Relaxed structures: F-43m InSb(110) on Pmn21 AgCd2GaS4(100)

3 cells of InSb(110) on 2 of AgCd2GaS4(100), with [001] along [001]; the film is strained by +1.2% and −0.3% in the plane and −0.4% along its normal. The learned potential PET-MAD placed the film on the substrate, for up to three pairs of terminations. DFT then relaxed up to 6 Å on each side of the interface, with the rest of the substrate held and the rest of the film rigid, and the same atoms of each slab alone.

The interface (12 Ag, 24 Cd, 12 Ga, 30 In, 48 S and 30 Sb atoms), relaxed in r2SCAN+rVV10:
156
Lattice="6.6091 0 0 0 13.8047 0 0 0 60.48" pbc="T T F"
S 2.684 4.896 7.292
S 2.684 11.798 7.292
S 5.941 2.275 7.851
S 5.941 9.177 7.851
Cd 0.461 4.504 8.147
Cd 0.461 11.406 8.147
Cd 3.536 2.828 8.22
Cd 3.536 9.73 8.22
Ag 3.234 5.634 9.636
Ag 3.234 12.536 9.636
Ga 0.045 1.249 9.732
S 2.342 1.209 9.729
S 5.837 6.006 9.743
S 2.342 8.111 9.729
Ga 0.045 8.152 9.732
S 5.837 12.908 9.743
S 5.892 2.262 11.647
S 5.892 9.165 11.647
Cd 3.35 2.215 11.808
Cd 0.034 4.694 11.751
Cd 3.35 9.117 11.808
Cd 0.034 11.596 11.751
S 2.581 4.654 11.907
S 2.581 11.557 11.907
S 2.542 0.928 13.808
Ag 0.008 1.112 13.808
Ga 3.316 5.688 13.808
S 5.591 5.676 13.808
S 2.542 7.831 13.808
Ag 0.008 8.015 13.808
Ga 3.316 12.591 13.808
S 5.591 12.578 13.808
S 2.567 4.667 15.704
S 2.567 11.569 15.704
Cd 3.335 2.244 15.82
Cd 3.335 9.146 15.82
Cd 0.03 4.659 15.864
Cd 0.03 11.561 15.864
S 5.872 2.236 15.98
S 5.872 9.138 15.98
Ga 0.011 1.214 17.876
S 2.287 1.226 17.876
Ag 3.312 5.79 17.876
S 5.847 5.974 17.876
Ga 0.011 8.116 17.876
S 2.287 8.129 17.876
Ag 3.312 12.692 17.876
S 5.847 12.876 17.876
S 5.872 2.236 19.772
S 5.872 9.138 19.772
Cd 3.335 2.244 19.932
Cd 0.03 4.659 19.887
Cd 3.335 9.146 19.932
Cd 0.03 11.561 19.887
S 2.567 4.667 20.047
S 2.567 11.569 20.047
S 2.542 0.928 21.943
Ag 0.008 1.112 21.943
Ga 3.316 5.688 21.943
S 5.591 5.676 21.943
S 2.542 7.831 21.943
Ag 0.008 8.015 21.943
Ga 3.316 12.591 21.943
S 5.591 12.578 21.943
S 2.567 4.667 23.84
S 2.567 11.569 23.84
Cd 3.335 2.244 23.955
Cd 0.03 4.659 24
Cd 3.335 9.146 23.955
Cd 0.03 11.561 24
S 5.872 2.236 24.115
S 5.872 9.138 24.115
S 2.32 8.014 25.913
Ag 3.387 12.821 25.909
Ga 0.009 1.199 25.997
S 5.842 5.944 26.041
Ga 0.056 8.09 25.957
S 2.287 1.314 26.075
S 5.921 12.836 26.082
Ag 3.28 5.642 26.167
S 5.957 9.137 27.825
Cd 3.424 9.289 27.791
S 5.824 2.234 27.881
Cd 0.004 4.676 28.095
Cd 0.157 11.519 28.143
Cd 3.29 2.269 28.205
S 2.676 11.708 28.154
S 2.517 4.638 28.393
Ag 0.126 0.611 29.494
Ag 0.278 7.415 29.495
S 2.731 8.06 29.784
S 2.616 0.784 30.237
Ga 3.234 5.919 30.231
S 5.499 5.327 30.304
Ga 3.28 12.278 30.308
S 5.596 12.341 30.321
In 6.354 8.752 31.804
Sb 2.097 10.773 32.147
Sb 1.447 1.562 32.335
In 0.138 4.229 32.361
Sb 1.88 6.336 32.471
In 0.218 12.775 32.628
In 3.382 1.522 34.524
Sb 5.104 3.759 34.598
Sb 5.262 8.404 34.555
In 3.499 10.604 34.62
In 3.569 6.142 34.674
Sb 4.999 12.999 34.704
Sb 1.827 1.512 36.902
In 0.18 3.812 36.901
Sb 1.827 6.114 36.902
In 0.18 8.414 36.901
Sb 1.827 10.715 36.902
In 0.18 13.015 36.901
In 3.484 1.511 39.199
Sb 5.131 3.813 39.199
In 3.484 6.113 39.199
Sb 5.131 8.415 39.199
In 3.484 10.714 39.199
Sb 5.131 13.016 39.199
Sb 1.827 1.512 41.497
In 0.18 3.812 41.497
Sb 1.827 6.114 41.497
In 0.18 8.414 41.497
Sb 1.827 10.715 41.497
In 0.18 13.015 41.497
In 3.484 1.511 43.794
Sb 5.131 3.813 43.794
In 3.484 6.113 43.794
Sb 5.131 8.415 43.794
In 3.484 10.714 43.794
Sb 5.131 13.016 43.794
Sb 1.827 1.512 46.092
In 0.18 3.812 46.092
Sb 1.827 6.114 46.092
In 0.18 8.414 46.092
Sb 1.827 10.715 46.092
In 0.18 13.015 46.092
In 3.484 1.511 48.389
Sb 5.131 3.813 48.389
In 3.484 6.113 48.389
Sb 5.131 8.415 48.389
In 3.484 10.714 48.389
Sb 5.131 13.016 48.389
Sb 1.78 1.517 50.656
In 0.127 3.818 50.744
Sb 1.78 6.118 50.656
In 0.127 8.419 50.744
Sb 1.78 10.72 50.656
In 0.127 13.021 50.744
In 3.955 1.516 52.407
In 3.955 6.118 52.407
In 3.955 10.72 52.407
Sb 5.326 3.817 53.226
Sb 5.326 8.419 53.226
Sb 5.326 13.02 53.226

The strained slab of F-43m InSb(110) alone (30 In and 30 Sb atoms), relaxed in r2SCAN+rVV10:
60
Lattice="6.6091 0 0 0 13.8047 0 0 0 34.56" pbc="T T F"
Sb 2.173 1.506 6.682
Sb 2.173 6.107 6.682
Sb 2.172 10.709 6.683
In 0.792 3.806 7.511
In 0.793 8.408 7.512
In 0.792 13.01 7.512
In 3.562 1.505 9.166
In 3.562 6.106 9.166
In 3.562 10.708 9.167
Sb 5.224 3.806 9.272
Sb 5.224 8.407 9.272
Sb 5.224 13.009 9.272
Sb 1.971 1.501 11.536
In 0.324 3.801 11.535
Sb 1.971 6.103 11.536
In 0.324 8.402 11.535
Sb 1.971 10.704 11.536
In 0.324 13.004 11.535
In 3.629 1.5 13.833
Sb 5.275 3.802 13.833
In 3.629 6.102 13.833
Sb 5.275 8.403 13.833
In 3.629 10.703 13.833
Sb 5.275 13.005 13.833
Sb 1.971 1.501 16.131
In 0.324 3.801 16.131
Sb 1.971 6.103 16.131
In 0.324 8.402 16.131
Sb 1.971 10.704 16.131
In 0.324 13.004 16.131
In 3.629 1.5 18.428
Sb 5.275 3.802 18.428
In 3.629 6.102 18.428
Sb 5.275 8.403 18.428
In 3.629 10.703 18.428
Sb 5.275 13.005 18.428
Sb 1.971 1.501 20.726
In 0.324 3.801 20.726
Sb 1.971 6.103 20.726
In 0.324 8.402 20.726
Sb 1.971 10.704 20.726
In 0.324 13.004 20.726
In 3.629 1.5 23.023
Sb 5.275 3.802 23.023
In 3.629 6.102 23.023
Sb 5.275 8.403 23.023
In 3.629 10.703 23.023
Sb 5.275 13.005 23.023
Sb 1.924 1.506 25.29
Sb 1.924 6.107 25.29
Sb 1.924 10.709 25.29
In 0.271 3.806 25.378
In 0.271 8.408 25.378
In 0.271 13.009 25.378
In 4.099 1.505 27.041
In 4.099 6.107 27.041
In 4.099 10.708 27.041
Sb 5.47 3.806 27.86
Sb 5.47 8.408 27.86
Sb 5.47 13.009 27.86

The interface (12 Ag, 24 Cd, 12 Ga, 30 In, 48 S and 30 Sb atoms), relaxed in r2SCAN+rVV10:
156
Lattice="6.6091 0 0 0 13.8047 0 0 0 60.48" pbc="T T F"
S 2.26 1.436 7.298
S 2.26 8.338 7.298
S 5.91 5.937 7.394
S 5.91 12.839 7.394
Ga 0.283 0.88 8.025
Ag 3.529 6.31 8.007
Ga 0.283 7.782 8.025
Ag 3.529 13.212 8.007
Cd 0.031 4.655 9.427
Cd 0.031 11.557 9.427
Cd 3.299 2.227 9.45
S 5.863 2.232 9.477
Cd 3.299 9.129 9.45
S 5.863 9.135 9.477
S 2.572 4.667 9.681
S 2.572 11.569 9.681
S 2.583 0.945 11.547
S 2.583 7.848 11.547
Ag 0.047 1.029 11.639
S 5.599 5.622 11.55
Ga 3.32 5.684 11.574
Ag 0.047 7.931 11.639
S 5.599 12.524 11.55
Ga 3.32 12.586 11.574
S 2.567 4.667 13.465
S 2.567 11.569 13.465
Cd 3.335 2.244 13.58
Cd 0.03 4.659 13.625
Cd 3.335 9.146 13.58
Cd 0.03 11.561 13.625
S 5.872 2.236 13.74
S 5.872 9.138 13.74
Ga 0.011 1.214 15.637
S 2.287 1.226 15.637
Ag 3.312 5.79 15.637
S 5.847 5.974 15.637
Ga 0.011 8.116 15.637
S 2.287 8.129 15.637
Ag 3.312 12.692 15.637
S 5.847 12.876 15.637
S 5.872 2.236 17.533
S 5.872 9.138 17.533
Cd 0.03 4.659 17.648
Cd 0.03 11.561 17.648
Cd 3.335 2.244 17.693
Cd 3.335 9.146 17.693
S 2.567 4.667 17.808
S 2.567 11.569 17.808
S 2.542 0.928 19.704
Ag 0.008 1.112 19.704
Ga 3.316 5.688 19.704
S 5.591 5.676 19.704
S 2.542 7.831 19.704
Ag 0.008 8.015 19.704
Ga 3.316 12.591 19.704
S 5.591 12.578 19.704
S 2.567 4.667 21.6
S 2.567 11.569 21.6
Cd 3.335 2.244 21.716
Cd 3.335 9.146 21.716
Cd 0.03 4.659 21.76
Cd 0.03 11.561 21.76
S 5.872 2.236 21.876
S 5.872 9.138 21.876
Ga 0.011 1.214 23.772
S 2.287 1.226 23.772
Ag 3.312 5.79 23.772
S 5.847 5.974 23.772
Ga 0.011 8.116 23.772
S 2.287 8.129 23.772
Ag 3.312 12.692 23.772
S 5.847 12.876 23.772
S 5.897 2.22 25.705
Cd 0.018 4.656 25.735
S 5.834 9.074 25.68
Cd 0.034 11.497 25.738
Cd 3.358 2.251 25.819
S 2.551 11.43 25.754
S 2.553 4.666 26.024
Cd 3.28 9 25.956
Ga 3.257 12.492 27.636
Ag 0.121 7.962 27.744
S 5.546 12.506 27.735
S 2.576 0.894 27.782
Ag 0.037 0.995 27.899
S 5.6 5.596 27.877
Ga 3.31 5.629 27.95
S 2.614 7.763 28.078
Cd 0.081 3.833 29.157
S 2.452 11.473 29.405
Cd 6.46 11.147 29.663
S 2.543 4.313 29.789
S 5.828 8.625 30.033
Cd 3.337 1.538 30.122
Cd 3.392 9.226 30.16
S 5.844 1.851 30.266
Sb 1.615 5.165 32.086
In 0.283 7.851 32.193
In 0.175 12.106 32.156
Sb 2.132 0.426 32.333
In 0.371 2.558 32.523
Sb 2.105 9.871 32.528
In 3.498 5.11 34.418
Sb 5.33 7.279 34.511
In 3.692 0.432 34.641
Sb 5.188 2.826 34.641
Sb 5.362 11.982 34.616
In 3.776 9.642 34.7
Sb 2 0.485 36.881
In 0.353 2.785 36.881
Sb 2 5.087 36.881
In 0.353 7.387 36.881
Sb 2 9.688 36.881
In 0.353 11.988 36.881
In 3.657 0.484 39.179
Sb 5.304 2.786 39.179
In 3.657 5.086 39.179
Sb 5.304 7.387 39.179
In 3.657 9.687 39.179
Sb 5.304 11.989 39.179
Sb 2 0.485 41.476
In 0.353 2.785 41.476
Sb 2 5.087 41.476
In 0.353 7.387 41.476
Sb 2 9.688 41.476
In 0.353 11.988 41.476
In 3.657 0.484 43.774
Sb 5.304 2.786 43.774
In 3.657 5.086 43.774
Sb 5.304 7.387 43.774
In 3.657 9.687 43.774
Sb 5.304 11.989 43.774
Sb 2 0.485 46.071
In 0.353 2.785 46.071
Sb 2 5.087 46.071
In 0.353 7.387 46.071
Sb 2 9.688 46.071
In 0.353 11.988 46.071
In 3.657 0.484 48.369
Sb 5.304 2.786 48.369
In 3.657 5.086 48.369
Sb 5.304 7.387 48.369
In 3.657 9.687 48.369
Sb 5.304 11.989 48.369
Sb 1.952 0.49 50.636
Sb 1.952 5.091 50.636
Sb 1.952 9.693 50.636
In 0.299 2.791 50.724
In 0.299 7.392 50.724
In 0.299 11.994 50.724
In 4.128 0.489 52.387
In 4.128 5.091 52.387
In 4.128 9.692 52.387
Sb 5.499 2.79 53.206
Sb 5.499 7.392 53.206
Sb 5.499 11.993 53.206
